Relaxed structures from a DFT study of H2O adsorbed on Mo/Si-terminated tetragonal MoSi2(110)

They can include metastable forms and reference structures, such as a clean host or a free molecule. Learned potentials proposed many of the starting structures, and made any amorphous part.

A slab (H2Mo28OSi56), relaxed in rev-vdW-DF2 with the first 42 atoms held:
87
Lattice="12.0174 0 0 -6.0044 10.4182 0 0 0 22.5" pbc="T T F"
Si 10.746 0.245 6
Mo 8.155 0.744 6
Si 5.564 1.243 6
Si 3.021 1.733 6
Mo 0.43 2.232 6
Si 9.857 2.732 6
Si 7.314 3.222 6
Mo 4.723 3.721 6
Si 2.132 4.22 6
Si -0.411 4.71 6
Mo -3.002 5.209 6
Si 6.424 5.708 6
Si 3.881 6.198 6
Mo 1.29 6.697 6
Si -1.301 7.197 6
Si -3.844 7.686 6
Mo 5.583 8.186 6
Si 2.992 8.685 6
Si 0.449 9.175 6
Mo -2.142 9.674 6
Si -4.733 10.173 6
Mo 0 0 8.274
Si 9.426 0.499 8.274
Si 6.884 0.989 8.274
Mo 4.293 1.488 8.274
Si 1.702 1.988 8.274
Si -0.841 2.477 8.274
Mo 8.585 2.977 8.274
Si 5.994 3.476 8.274
Si 3.451 3.966 8.274
Mo 0.86 4.465 8.274
Si -1.731 4.964 8.274
Si 7.744 5.454 8.274
Mo 5.153 5.953 8.274
Si 2.562 6.452 8.274
Si 0.019 6.942 8.274
Mo -2.572 7.441 8.274
Si 6.854 7.941 8.274
Si 4.312 8.431 8.274
Mo 1.721 8.93 8.274
Si -0.871 9.429 8.274
Si -3.413 9.919 8.274
Mo 8.155 0.744 10.515
Mo 0.431 2.234 10.515
Mo 4.725 3.732 10.53
Mo -3.001 5.209 10.517
Mo 1.289 6.697 10.517
Mo 5.581 8.174 10.53
Mo -2.143 9.672 10.515
Si 10.746 0.246 10.567
Si 5.564 1.242 10.567
Si 3.02 1.732 10.568
Si 9.857 2.731 10.569
Si 7.316 3.221 10.568
Si 2.129 4.22 10.567
Si -0.412 4.709 10.569
Si 6.426 5.708 10.576
Si 3.879 6.199 10.575
Si -1.299 7.197 10.57
Si -3.842 7.687 10.569
Si 2.99 8.685 10.567
Si 0.448 9.175 10.569
Si -4.732 10.175 10.567
Mo 0.001 0.005 12.716
Mo 4.291 1.485 12.717
Mo 8.584 2.974 12.721
Mo 0.858 4.462 12.72
Mo -2.571 7.445 12.722
Mo 1.721 8.931 12.721
Si 9.405 0.502 12.828
Si 6.907 0.985 12.827
Si 1.677 1.988 12.829
Si -0.82 2.475 12.824
Si 5.972 3.45 12.819
Si 3.465 3.946 12.82
Si -1.751 4.965 12.83
Si 7.787 5.451 12.814
Mo 5.153 5.954 12.767
Si 2.519 6.454 12.817
Si 0.041 6.941 12.831
Si 6.839 7.965 12.824
Si 4.333 8.452 12.82
Si -0.892 9.432 12.824
Si -3.389 9.919 12.828
O 5.108 5.938 15.12
H 5.301 5.029 15.419
H 5.825 6.503 15.466
